Relaxed structures from a DFT study of an N vacancy near the interface of SiO2 on Si3N4

They can include metastable forms and reference structures, such as a clean host or a free molecule. Learned potentials proposed many of the starting structures, and made any amorphous part.

A periodic cell (H11N80O75Si97, charge +1), relaxed in r2SCAN:
263
Lattice="11.3 0 0 0 11.3 0 0.0291 0.0511 25.4063" pbc="T T T"
O 6.304 10.149 0.129
Si 6.876 8.63 0.225
N 1.799 6.473 0.33
Si 3.217 9.74 0.302
O 10.511 10.59 0.317
O 8.992 5.906 0.369
N 10.722 7.868 0.414
Si 9.635 2.252 0.681
O 4.993 5.929 0.787
N 4.189 8.37 0.798
O 11.09 2.943 0.932
N 1.678 9.272 0.871
Si 1.16 2.013 1.052
Si 6.123 4.804 1.079
N 3.78 11.153 1.089
N 8.308 3.098 1.289
Si 3.483 3.829 1.316
Si 5.515 10.916 1.278
Si 10.016 6.62 1.395
N 6.273 1.042 1.62
O 2.561 2.539 1.672
N 5.091 3.516 1.726
N 9.269 0.868 1.828
N 6.636 7.969 1.812
Si 1.53 6.131 1.949
Si 10.625 11.124 1.878
N 11.208 5.506 1.988
Si 7.782 1.596 2.076
N 0.683 0.88 2.216
N 2.724 4.967 2.329
N 7.113 5.285 2.426
Si 5.035 8.415 2.352
Si 1.307 9.191 2.566
Si 5.525 2.161 2.725
Si 8.041 3.896 2.797
N 5.21 10.05 2.796
Si 7.402 6.93 2.93
N 9.158 7.115 2.886
H 10.273 9.05 2.934
N 10.986 9.77 2.856
Si 3.763 11.016 2.881
N 1.478 7.54 3.065
N 7.082 2.551 3.418
Si 10.987 4.61 3.438
H 3.641 6.855 3.425
N 2.388 10.178 3.511
N 4.312 1.263 3.634
N 0.887 3.425 3.736
N 9.502 3.837 3.731
N 4.405 7.471 3.659
Si 0.715 1.696 3.82
Si 2.39 4.241 3.839
H 9.727 1.85 4.069
N 10.473 1.29 4.45
Si 9.667 6.718 4.515
N 11.166 5.988 4.635
N 6.83 7.375 4.565
N 2.419 5.665 4.73
Si 1.344 6.914 4.706
N 1.959 1.14 4.907
N 3.44 3.52 4.989
Si 3.527 1.858 5.096
N 8.45 5.545 5.097
Si 5.243 7.194 5.124
Si 1.892 10.714 5.087
H 7.439 2.447 5.203
Si 9.046 4.015 5.45
N 0.331 10.411 5.679
Si 10.29 0.313 5.774
N 9.271 7.774 5.835
Si 7.793 6.831 5.897
N 8.084 2.702 5.965
Si 3.31 4.98 5.952
N 4.869 5.66 6.013
N 1.846 7.695 6.203
N 3.064 10.141 6.243
N 8.928 10.684 6.267
H 10.847 5.012 6.383
H 5.555 10.67 6.412
N 5.06 8.269 6.518
N 4.175 1.529 6.686
N 10.166 4.317 6.673
Si 3.351 8.515 6.772
Si 9.3 9.08 6.873
Si 4.281 11.125 6.957
N 10.737 0.857 7.317
N 2.288 5.164 7.376
Si 5.796 5.264 7.417
N 7.011 6.544 7.376
Si 0.364 10.645 7.382
Si 7.477 2.491 7.547
N 6.064 3.537 7.644
Si 1.824 6.789 7.728
N 7.703 9.163 7.738
Si 8 10.897 7.739
Si 6.337 8.129 7.784
N 6.813 0.867 7.911
N 10.758 9.29 7.951
Si 4.672 2.549 8.076
N 1.631 0.22 8.175
N 0.58 3.17 8.292
Si 10.246 3.813 8.263
N 3.164 7.689 8.312
Si 0.526 1.506 8.409
N 8.922 2.727 8.536
Si 1.961 4.064 8.635
N 4.227 10.837 8.694
N 4.9 5.524 8.844
N 3.256 3.065 8.89
N 0.585 6.945 8.947
Si 5.674 0.381 9.207
N 8.891 11.178 9.196
Si 0.225 8.595 9.293
Si 4.297 7.007 9.408
N 5.633 8.118 9.386
Si 2.608 10.95 9.435
Si 9.402 1.481 9.619
N 10.228 4.86 9.628
H 5.299 4.983 9.604
N 5.116 1.862 9.712
N 1.687 9.537 9.87
N 11.097 1.293 9.993
N 1.726 4.839 10.174
H 9.377 4.841 10.171
Si 0.261 5.743 10.222
N 6.469 10.65 10.281
Si 3.589 2.297 10.422
N 2.48 0.947 10.74
Si 5.881 9.117 10.709
Si 8.054 11.167 10.671
N 10.886 8.675 10.896
N 8.428 1.556 11.022
N 3.875 6.53 11.031
H 8.797 7.021 11.111
Si 2.955 5.039 11.342
Si 0.624 0.869 11.399
Si 1.15 9.21 11.454
N 3.672 3.482 11.716
N 4.372 9.224 11.658
Si 9.985 7.529 11.808
N 11.205 6.259 11.874
O 6.928 8.695 11.905
Si 3.744 7.689 12.297
N 0.934 10.68 12.269
N 8.608 10.711 12.253
N 2.032 8.061 12.447
Si 9.02 1.121 12.547
N 10.728 1.558 12.637
O 2.305 5.453 12.789
Si 4.423 10.452 12.784
O 5.482 4.841 12.977
Si 1.19 6.615 12.971
Si 7.328 9.88 12.98
N 5.943 11.034 13.024
Si 4.475 3.576 13.286
N 9.619 8.153 13.364
O 5.357 2.255 13.6
H 10.252 8.9 13.636
O 7.941 1.528 13.737
N 4.737 7.315 13.746
O 3.202 10.753 13.749
Si 1.528 10.666 13.844
Si 5.97 6.056 13.937
O 7.466 6.738 13.895
Si 6.389 1.108 14.012
Si 0.082 1.917 14.151
O 1.122 3.143 14.22
Si 8.394 7.937 14.536
O 0.978 0.638 14.605
O 3.55 3.749 14.642
O 0.948 6.823 14.573
N 7.435 9.395 14.621
O 1.015 9.417 14.69
O 10.209 2.141 15.212
O 6.114 5.229 15.33
Si 4.651 8.215 15.272
O 6.155 0.401 15.461
Si 2.189 3.323 15.455
Si 1.49 8.079 15.466
O 3.09 8.166 15.651
Si 6.143 10.049 15.686
O 9.07 7.814 15.993
O 2.374 1.905 16.272
O 5.559 7.423 16.393
O 1.494 4.406 16.485
Si 6.269 5.991 16.747
Si 10.203 1.982 16.819
O 10.44 5.798 16.822
O 0.904 8.136 16.954
O 8.706 1.538 17.162
O 0.051 0.951 17.274
O 7.773 6.122 17.336
Si 9.255 6.806 17.255
O 6.146 9.941 17.315
Si 1.658 0.896 17.39
Si 0.16 4.689 17.421
O 1.946 10.567 17.445
O 10.554 3.366 17.537
O 5.42 5.121 17.762
Si 1.237 9.24 18.122
O 4.661 2.769 18.358
Si 7.947 1.79 18.562
O 7.254 3.256 18.575
O 6.8 0.715 18.741
Si 5.77 3.894 18.743
O 9.636 7.512 18.67
O 11.089 9.684 18.703
Si 5.815 10.768 18.682
O 4.348 0.141 18.786
O 2.236 1.549 18.755
O 0.533 5.13 18.912
Si 3.807 1.633 19.144
O 2.126 8.441 19.234
Si 9.971 8.855 19.544
O 9.044 1.503 19.702
O 8.557 9.598 19.77
O 6.026 9.846 19.997
O 5.717 4.594 20.188
O 3.843 6.559 20.206
Si 0.731 4.99 20.512
Si 2.526 7.478 20.502
O 3.924 2.125 20.673
O 1.842 3.828 20.701
O 1.321 6.457 20.935
Si 7.387 9.847 20.886
O 10.614 8.756 21.039
Si 4.836 5.608 21.092
Si 8.98 0.999 21.244
O 10.656 4.561 21.31
Si 3.125 3.254 21.509
O 7.685 11.331 21.517
O 10.262 0.077 21.584
O 2.92 8.453 21.741
O 8.959 2.419 22.026
O 3.978 4.553 21.983
O 5.807 6.532 21.966
O 7.309 8.701 22.024
Si 10.856 9.972 22.122
O 1.138 10.268 22.34
Si 10.043 3.551 22.469
O 2.649 2.452 22.801
Si 6.825 7.392 22.874
O 11.279 2.663 22.992
Si 2.202 9.218 22.961
O 8.1 6.468 23.274
O 10.143 9.479 23.481
Si 1.4 2.924 23.677
O 9.339 4.313 23.717
O 1.443 4.608 23.74
O 1.28 8.159 23.781
O 3.677 6.542 23.99
O 3.225 9.849 24.059
Si 8.33 5.353 24.44
N 6.114 7.783 24.383
Si 2.538 5.498 24.564
H 9.536 1.808 24.721
O 1.506 1.863 24.9
O 6.914 4.76 25.016
Si 4.702 7.167 25.12
Si 9.966 9.274 25.07
O 3.355 4.233 25.174
O 8.446 8.89 25.327
Si 1.079 7.994 25.371

A periodic cell (H11N80O75Si97, charge +3), relaxed in r2SCAN:
263
Lattice="11.3 0 0 0 11.3 0 0.0291 0.0511 25.4063" pbc="T T T"
O 6.317 10.163 0.129
Si 6.912 8.653 0.226
N 1.834 6.495 0.33
Si 3.235 9.76 0.288
O 10.564 10.612 0.318
O 9.001 5.933 0.396
N 10.751 7.895 0.427
Si 9.67 2.269 0.658
O 5.019 5.969 0.817
N 4.212 8.391 0.798
N 1.712 9.284 0.885
O 11.107 2.976 0.953
Si 1.18 2.046 1.055
Si 6.136 4.825 1.075
N 3.801 11.168 1.104
N 8.33 3.1 1.261
Si 3.506 3.849 1.319
Si 5.536 10.941 1.266
Si 10.047 6.644 1.391
N 6.287 1.059 1.622
O 2.581 2.565 1.69
N 5.114 3.538 1.738
N 9.3 0.884 1.839
N 6.663 8.003 1.839
Si 1.571 6.16 1.945
Si 10.663 11.144 1.87
N 11.243 5.547 1.997
Si 7.805 1.605 2.053
N 0.702 0.915 2.231
N 2.757 4.993 2.339
N 7.136 5.294 2.431
Si 5.049 8.423 2.352
Si 1.339 9.214 2.575
Si 5.551 2.186 2.729
Si 8.066 3.899 2.755
N 5.212 10.069 2.784
Si 7.437 6.929 2.917
N 9.182 7.113 2.922
H 10.302 9.078 2.928
N 11.017 9.796 2.865
Si 3.776 11.059 2.896
N 1.522 7.568 3.072
N 7.121 2.563 3.405
Si 11.014 4.656 3.436
H 3.711 6.835 3.428
N 2.41 10.211 3.522
N 4.339 1.288 3.648
N 9.506 3.91 3.713
N 4.452 7.477 3.674
Si 0.731 1.739 3.826
N 0.904 3.469 3.754
Si 2.418 4.273 3.845
H 9.712 1.614 3.882
N 10.485 1.36 4.476
Si 9.723 6.776 4.549
N 6.885 7.263 4.599
N 2.46 5.698 4.739
N 11.208 6.027 4.655
Si 1.39 6.95 4.709
N 1.973 1.177 4.915
N 3.458 3.547 5.003
Si 3.548 1.885 5.111
Si 5.266 7.161 5.145
Si 1.911 10.751 5.096
H 7.436 2.435 5.205
N 8.579 5.561 5.277
Si 9.082 3.941 5.412
N 0.35 10.441 5.689
Si 10.308 0.346 5.776
N 9.291 7.834 5.855
N 8.078 2.7 5.967
Si 3.322 4.997 5.971
N 4.887 5.672 6.049
Si 7.847 6.868 5.984
N 1.874 7.737 6.203
N 3.093 10.18 6.246
H 10.941 4.941 6.308
N 8.944 10.73 6.285
N 5.091 8.268 6.518
H 5.571 10.672 6.458
N 10.239 4.273 6.627
N 4.2 1.558 6.695
Si 3.368 8.557 6.769
Si 9.328 9.138 6.909
Si 4.298 11.161 6.988
N 10.765 0.908 7.303
N 2.292 5.206 7.38
N 7.029 6.578 7.429
Si 0.39 10.688 7.39
Si 5.813 5.29 7.465
Si 7.474 2.519 7.561
N 6.074 3.569 7.659
Si 1.838 6.838 7.734
Si 6.367 8.168 7.84
N 7.726 9.203 7.756
Si 8.012 10.944 7.764
N 6.82 0.904 7.931
N 10.777 9.344 7.968
Si 4.675 2.58 8.096
N 1.646 0.267 8.184
N 0.564 3.233 8.285
Si 10.232 3.869 8.284
N 3.196 7.729 8.308
Si 0.534 1.546 8.418
N 8.924 2.78 8.536
Si 1.974 4.121 8.653
N 4.233 10.877 8.716
N 3.25 3.099 8.889
N 4.907 5.562 8.873
N 0.607 6.998 8.946
Si 5.679 0.419 9.24
N 8.909 11.237 9.211
Si 0.246 8.647 9.316
Si 4.312 7.049 9.443
N 5.643 8.165 9.417
Si 2.616 11.003 9.462
Si 9.404 1.545 9.646
H 5.282 5.014 9.641
N 10.216 4.952 9.599
N 5.112 1.905 9.722
N 1.707 9.578 9.877
N 11.109 1.367 9.993
H 9.366 4.946 10.146
N 1.72 4.876 10.183
Si 0.269 5.805 10.232
N 6.491 10.689 10.291
Si 3.586 2.343 10.443
N 2.464 1.009 10.735
Si 8.07 11.216 10.7
Si 5.897 9.164 10.756
N 10.903 8.722 10.905
N 8.436 1.611 11.039
N 3.868 6.569 11.044
H 8.806 7.081 11.104
Si 0.636 0.925 11.422
Si 2.955 5.075 11.367
Si 1.168 9.254 11.477
N 3.677 3.525 11.724
N 4.393 9.26 11.698
Si 9.986 7.582 11.821
N 11.208 6.308 11.871
O 6.969 8.744 11.92
Si 3.754 7.722 12.326
N 0.954 10.73 12.274
N 8.636 10.767 12.268
N 2.04 8.097 12.453
Si 9.038 1.18 12.571
N 10.748 1.621 12.638
O 2.296 5.489 12.8
Si 4.469 10.443 12.881
O 5.493 4.876 12.98
Si 1.188 6.657 12.989
Si 7.371 9.919 13.012
N 5.981 11.069 13.041
Si 4.493 3.612 13.307
N 9.623 8.2 13.372
O 5.371 2.285 13.596
H 10.276 8.921 13.669
O 7.958 1.581 13.751
N 4.746 7.338 13.755
O 3.211 10.801 13.768
O 7.477 6.776 13.898
Si 1.537 10.711 13.863
Si 6.409 1.151 14.033
Si 5.987 6.083 13.952
Si 0.097 1.972 14.169
O 1.147 3.187 14.227
O 0.976 0.68 14.61
O 0.939 6.867 14.581
Si 8.408 7.963 14.558
N 7.458 9.428 14.645
O 3.567 3.787 14.653
O 1.018 9.452 14.686
O 10.218 2.192 15.218
O 6.13 5.259 15.341
Si 4.658 8.243 15.282
O 6.174 0.441 15.477
Si 2.207 3.358 15.475
Si 1.491 8.12 15.48
O 3.094 8.201 15.644
Si 6.166 10.089 15.707
O 9.098 7.836 16.001
O 2.389 1.934 16.275
O 5.574 7.457 16.393
O 1.51 4.439 16.5
Si 10.214 2.016 16.829
O 10.458 5.826 16.839
Si 6.282 6.023 16.76
O 0.911 8.176 16.965
O 8.719 1.565 17.169
O 0.064 0.981 17.268
O 7.785 6.159 17.345
Si 9.272 6.831 17.271
O 6.148 9.968 17.327
Si 1.669 0.929 17.4
Si 0.176 4.717 17.439
O 1.96 10.6 17.451
O 10.571 3.393 17.555
O 5.428 5.159 17.773
Si 1.25 9.278 18.135
O 4.668 2.802 18.361
Si 7.955 1.821 18.567
O 7.263 3.286 18.573
Si 5.78 3.923 18.745
O 9.649 7.545 18.682
O 11.104 9.723 18.718
Si 5.821 10.8 18.696
O 4.355 0.172 18.795
O 6.813 0.74 18.752
O 2.244 1.586 18.763
O 0.551 5.16 18.931
Si 3.817 1.665 19.148
O 2.138 8.471 19.242
Si 9.984 8.888 19.549
O 9.048 1.542 19.716
O 8.572 9.632 19.786
O 6.034 9.874 20.01
O 5.729 4.616 20.198
O 3.866 6.593 20.22
Si 0.748 5.022 20.528
Si 2.543 7.506 20.502
O 3.94 2.154 20.679
O 1.848 3.851 20.732
Si 7.397 9.883 20.891
O 1.345 6.485 20.955
O 10.63 8.789 21.049
Si 4.852 5.63 21.097
Si 8.981 1.035 21.252
O 10.673 4.597 21.337
O 7.692 0.062 21.534
Si 3.144 3.28 21.515
O 10.266 0.117 21.607
O 2.938 8.487 21.745
O 8.965 2.451 22.047
O 3.989 4.584 21.999
O 5.827 6.544 21.989
O 7.322 8.736 22.04
Si 10.863 10.009 22.119
O 1.143 10.308 22.362
Si 10.058 3.577 22.475
O 2.677 2.474 22.816
Si 6.853 7.416 22.864
Si 2.216 9.256 22.949
O 11.288 2.682 23.01
O 8.13 6.504 23.295
O 10.153 9.499 23.486
Si 1.416 2.937 23.67
O 9.367 4.331 23.75
O 1.46 4.621 23.766
O 1.306 8.192 23.787
O 3.707 6.562 23.994
O 3.244 9.881 24.061
Si 8.355 5.377 24.444
N 6.154 7.795 24.402
Si 2.568 5.511 24.555
H 9.589 1.791 24.712
O 1.524 1.885 24.912
O 6.934 4.789 25.028
Si 4.732 7.179 25.114
Si 9.998 9.302 25.066
O 3.4 4.263 25.183
Si 1.105 8.008 25.365
O 8.485 8.937 25.393

A periodic cell (H11N80O75Si97, charge +3), relaxed in r2SCAN:
263
Lattice="11.3 0 0 0 11.3 0 0.0291 0.0511 25.4063" pbc="T T T"
O 6.297 10.115 0.1
Si 6.862 8.591 0.194
O 9.011 5.864 0.349
N 1.82 6.474 0.33
Si 3.212 9.732 0.273
O 10.504 10.555 0.3
N 10.738 7.847 0.441
Si 9.649 2.238 0.642
O 4.971 5.931 0.795
N 4.186 8.358 0.773
O 11.089 2.944 0.919
N 1.685 9.267 0.87
Si 1.162 2.013 1.021
Si 6.101 4.802 1.063
N 3.788 11.138 1.083
N 8.31 3.073 1.241
Si 5.524 10.903 1.239
Si 3.476 3.82 1.3
Si 10.024 6.587 1.378
N 6.274 1.025 1.593
O 2.557 2.53 1.669
N 5.086 3.506 1.71
N 9.284 0.859 1.824
N 6.624 7.951 1.813
Si 10.636 11.108 1.848
Si 1.552 6.132 1.942
Si 7.788 1.577 2.035
N 11.229 5.507 1.989
N 0.68 0.882 2.2
N 2.736 4.961 2.328
Si 5.021 8.386 2.333
N 7.108 5.266 2.416
Si 1.319 9.19 2.562
Si 5.533 2.154 2.697
Si 8.043 3.872 2.734
N 5.196 10.036 2.757
Si 7.412 6.903 2.908
N 9.159 7.072 2.906
H 10.288 9.045 2.913
N 10.997 9.77 2.854
Si 3.763 11.03 2.873
N 1.505 7.544 3.061
N 7.098 2.534 3.382
Si 10.996 4.625 3.429
H 3.676 6.834 3.465
N 2.397 10.185 3.507
N 4.325 1.261 3.619
N 0.886 3.437 3.745
N 9.482 3.887 3.695
N 4.432 7.469 3.683
Si 0.718 1.705 3.804
Si 2.398 4.246 3.836
H 9.694 1.61 3.916
N 10.481 1.313 4.47
Si 9.698 6.748 4.542
N 11.189 6.007 4.644
N 6.874 7.276 4.593
N 2.441 5.674 4.725
Si 1.374 6.93 4.7
N 1.968 1.153 4.895
N 3.449 3.526 4.991
Si 3.542 1.862 5.081
Si 5.265 7.17 5.149
Si 1.911 10.728 5.084
H 7.418 2.406 5.193
N 8.542 5.546 5.263
Si 9.057 3.931 5.392
N 0.356 10.414 5.691
Si 10.314 0.32 5.789
N 8.07 2.67 5.946
N 9.287 7.814 5.862
Si 3.32 4.986 5.95
N 4.881 5.669 6.04
Si 7.833 6.861 5.98
N 1.88 7.723 6.19
N 3.107 10.169 6.229
H 10.942 4.891 6.258
N 8.956 10.702 6.318
N 5.1 8.263 6.545
H 5.598 10.644 6.452
N 10.251 4.21 6.571
N 4.232 1.532 6.651
Si 3.374 8.547 6.761
Si 9.339 9.107 6.934
Si 4.323 11.14 6.966
N 10.777 0.871 7.322
N 2.285 5.2 7.362
N 7.025 6.58 7.441
Si 0.402 10.656 7.39
Si 7.49 2.495 7.546
Si 5.811 5.294 7.455
N 6.095 3.57 7.645
Si 1.845 6.831 7.722
N 7.74 9.187 7.8
Si 8.029 10.927 7.796
N 6.827 0.885 7.933
Si 6.367 8.167 7.891
Si 4.708 2.563 8.028
N 10.804 9.319 7.995
N 1.656 0.222 8.192
Si 10.254 3.816 8.217
N 0.579 3.178 8.266
N 3.196 7.73 8.302
Si 0.547 1.502 8.447
N 8.94 2.744 8.513
Si 1.969 4.087 8.601
N 4.25 10.88 8.706
N 3.263 3.074 8.793
N 4.904 5.579 8.862
N 0.637 6.997 8.957
Si 5.695 0.398 9.245
Si 0.307 8.651 9.345
N 8.9 11.247 9.251
N 10.218 4.924 9.51
Si 4.307 7.065 9.45
N 5.63 8.193 9.495
Si 2.642 10.989 9.463
H 5.281 5.029 9.625
Si 9.433 1.544 9.657
N 5.137 1.908 9.69
N 1.787 9.56 9.93
N 11.131 1.333 10.033
H 9.334 4.996 9.996
N 1.702 4.815 10.153
Si 0.245 5.773 10.174
Si 3.58 2.31 10.317
N 6.484 10.704 10.345
N 2.464 1.04 10.702
Si 8.075 11.263 10.742
N 10.971 8.76 10.93
Si 5.917 9.163 10.89
N 3.846 6.546 11.033
H 8.807 7.181 11.007
N 8.488 1.674 11.07
Si 2.916 5.099 11.318
Si 0.704 0.915 11.458
N 3.867 3.608 11.521
Si 1.244 9.245 11.536
N 11.133 6.292 11.786
Si 9.98 7.634 11.764
O 7.163 8.813 11.893
N 4.596 9.083 12.091
N 1.051 10.725 12.346
N 8.771 10.843 12.282
Si 3.777 7.581 12.422
Si 5.234 3.604 12.474
O 6.178 4.881 12.451
N 2.053 7.994 12.47
Si 9.175 1.247 12.578
N 10.887 1.674 12.707
O 2.182 5.389 12.747
Si 1.088 6.596 12.917
Si 7.505 9.991 13.004
N 6.136 11.14 13
N 9.632 8.298 13.312
O 5.586 2.423 13.446
H 10.294 9.031 13.549
Si 4.734 10.197 13.468
Si 6.23 5.978 13.728
O 8.12 1.668 13.779
N 4.62 6.661 13.766
O 7.543 6.898 13.81
O 3.326 10.931 13.787
Si 1.707 10.722 13.932
Si 6.574 1.192 13.98
Si 0.259 2.009 14.261
O 1.378 3.19 14.312
O 0.589 6.849 14.443
Si 8.466 8.047 14.539
N 7.477 9.465 14.643
O 1.03 0.641 14.714
O 1.357 9.376 14.724
O 6.473 4.995 14.984
O 10.402 2.373 15.319
O 3.388 4.57 15.321
Si 3.906 6.147 15.326
Si 1.355 7.921 15.431
O 6.254 0.571 15.451
Si 6.08 10.186 15.487
O 2.825 7.292 15.589
Si 2.129 3.575 15.729
O 9.186 7.886 15.959
O 2.318 2.102 16.454
O 5.004 6.313 16.52
Si 6.4 5.476 16.552
O 1.217 4.535 16.654
Si 10.197 2.098 16.912
O 10.181 5.726 16.89
O 0.801 8.166 16.911
O 5.69 9.762 17.009
O 8.656 1.729 17.136
O 7.588 6.369 17.165
Si 9.132 6.885 17.239
O 11.295 0.995 17.328
O 6.375 4.09 17.305
Si 1.599 0.931 17.44
O 1.882 10.591 17.408
Si 11.238 4.759 17.619
O 10.486 3.366 17.847
Si 1.162 9.265 18.08
O 7.06 0.154 18.263
O 4.478 2.811 18.365
Si 5.756 10.565 18.469
Si 7.952 1.437 18.563
O 4.46 0.184 18.733
Si 5.856 3.585 18.732
O 9.532 7.533 18.662
O 11.018 9.697 18.679
O 2.192 1.416 18.862
O 0.367 5.342 19.037
Si 3.77 1.584 19.16
O 7.012 2.576 19.23
O 2.037 8.463 19.206
Si 9.931 8.854 19.54
O 9.124 1.129 19.619
O 5.686 4.845 19.725
O 8.527 9.572 19.805
O 5.976 9.681 19.819
O 3.825 6.665 20.129
Si 2.5 7.54 20.481
Si 0.709 5.064 20.59
O 3.904 2.062 20.689
O 1.819 3.873 20.663
Si 7.279 9.811 20.806
Si 4.865 5.657 20.87
O 1.365 6.494 21.037
O 10.612 8.727 21.02
Si 8.912 0.904 21.209
Si 3.125 3.271 21.431
O 10.649 4.598 21.385
O 7.526 11.324 21.41
O 4.095 4.528 21.746
O 2.917 8.535 21.705
O 5.848 6.478 21.85
O 10.122 11.297 21.753
O 8.955 2.394 21.865
O 7.215 8.711 22
Si 10.804 9.901 22.149
Si 10.002 3.508 22.431
O 1.071 10.266 22.38
O 2.656 2.551 22.779
Si 6.8 7.359 22.808
Si 2.185 9.243 22.943
O 11.245 2.641 22.988
O 8.086 6.462 23.262
O 10.125 9.324 23.496
Si 1.374 2.938 23.64
O 9.252 4.227 23.691
O 1.399 4.622 23.746
O 1.313 8.148 23.782
O 3.671 6.508 23.958
O 3.215 9.875 24.046
Si 8.314 5.329 24.411
N 6.102 7.741 24.353
Si 2.519 5.489 24.546
H 9.567 1.75 24.699
O 1.513 1.876 24.873
O 6.894 4.768 25.016
Si 4.687 7.136 25.086
Si 9.956 9.223 25.079
O 3.34 4.228 25.164
Si 1.086 7.983 25.361
O 8.444 8.845 25.391
